Relaxed structures: Pd10Au2SeS

A uniaxial stress strained Pd10Au2SeS along [001]. Positive strain is tensile. The atoms and the rest of the lattice relaxed, so that the only stress is the imposed one.

Pd10Au2SeS (I4/mmm), relaxed in r2SCAN (VASP):
{"group": "I4/mmm", "cell": {"a": 5.641, "c": 14.053}, "sites": [["Au", "4d", 0, 0.5, 0.25], ["Pd", "4e", 0, 0, 0.2527], ["Pd", "16m", 0.246, 0.246, 0.1052], ["S", "2a", 0, 0, 0], ["Se", "2b", 0, 0, 0.5]]}

Pd10Au2SeS (I4/mmm), relaxed in PBEsol (VASP):
{"group": "I4/mmm", "cell": {"a": 5.589, "c": 13.862}, "sites": [["Au", "4d", 0, 0.5, 0.25], ["Pd", "4e", 0, 0, 0.2528], ["Pd", "16m", 0.2457, 0.2457, 0.105], ["S", "2a", 0, 0, 0], ["Se", "2b", 0, 0, 0.5]]}

Pd10Au2SeS (I4/mmm), -1% uniaxial strain along [001], relaxed in r2SCAN (VASP):
{"group": "I4/mmm", "cell": {"a": 5.663, "c": 13.911}, "sites": [["Au", "4d", 0, 0.5, 0.25], ["Pd", "4e", 0, 0, 0.2528], ["Pd", "16m", 0.2458, 0.2458, 0.1052], ["S", "2a", 0, 0, 0], ["Se", "2b", 0, 0, 0.5]]}

Pd10Au2SeS (I4/mmm), -1% uniaxial strain along [001], relaxed in PBEsol (VASP):
{"group": "I4/mmm", "cell": {"a": 5.611, "c": 13.723}, "sites": [["Au", "4d", 0, 0.5, 0.25], ["Pd", "4e", 0, 0, 0.2529], ["Pd", "16m", 0.2455, 0.2455, 0.105], ["S", "2a", 0, 0, 0], ["Se", "2b", 0, 0, 0.5]]}

Pd10Au2SeS (I4/mmm), +1% uniaxial strain along [001], relaxed in r2SCAN (VASP):
{"group": "I4/mmm", "cell": {"a": 5.62, "c": 14.192}, "sites": [["Au", "4d", 0, 0.5, 0.25], ["Pd", "4e", 0, 0, 0.2526], ["Pd", "16m", 0.2461, 0.2461, 0.1052], ["S", "2a", 0, 0, 0], ["Se", "2b", 0, 0, 0.5]]}

Pd10Au2SeS (I4/mmm), +1% uniaxial strain along [001], relaxed in PBEsol (VASP):
{"group": "I4/mmm", "cell": {"a": 5.569, "c": 14.001}, "sites": [["Au", "4d", 0, 0.5, 0.25], ["Pd", "4e", 0, 0, 0.2527], ["Pd", "16m", 0.2459, 0.2459, 0.1049], ["S", "2a", 0, 0, 0], ["Se", "2b", 0, 0, 0.5]]}

Pd10Au2SeS (I4/mmm), +2% uniaxial strain along [001], relaxed in r2SCAN (VASP):
{"group": "I4/mmm", "cell": {"a": 5.6, "c": 14.333}, "sites": [["Au", "4d", 0, 0.5, 0.25], ["Pd", "4e", 0, 0, 0.2525], ["Pd", "16m", 0.2463, 0.2463, 0.1052], ["S", "2a", 0, 0, 0], ["Se", "2b", 0, 0, 0.5]]}

Pd10Au2SeS (I4/mmm), +2% uniaxial strain along [001], relaxed in PBEsol (VASP):
{"group": "I4/mmm", "cell": {"a": 5.548, "c": 14.139}, "sites": [["Au", "4d", 0, 0.5, 0.25], ["Pd", "4e", 0, 0, 0.2526], ["Pd", "16m", 0.246, 0.246, 0.105], ["S", "2a", 0, 0, 0], ["Se", "2b", 0, 0, 0.5]]}

Pd10Au2SeS (I4/mmm), +2% uniaxial strain along [001], other dimensions held, relaxed in r2SCAN (VASP):
{"group": "I4/mmm", "cell": {"a": 5.641, "c": 14.333}, "sites": [["Au", "4d", 0, 0.5, 0.25], ["Pd", "4e", 0, 0, 0.2525], ["Pd", "16m", 0.2462, 0.2462, 0.1053], ["S", "2a", 0, 0, 0], ["Se", "2b", 0, 0, 0.5]]}

Pd10Au2SeS (I4/mmm), +2% uniaxial strain along [001], other dimensions held, relaxed in PBEsol (VASP):
{"group": "I4/mmm", "cell": {"a": 5.589, "c": 14.139}, "sites": [["Au", "4d", 0, 0.5, 0.25], ["Pd", "4e", 0, 0, 0.2527], ["Pd", "16m", 0.2459, 0.2459, 0.1051], ["S", "2a", 0, 0, 0], ["Se", "2b", 0, 0, 0.5]]}
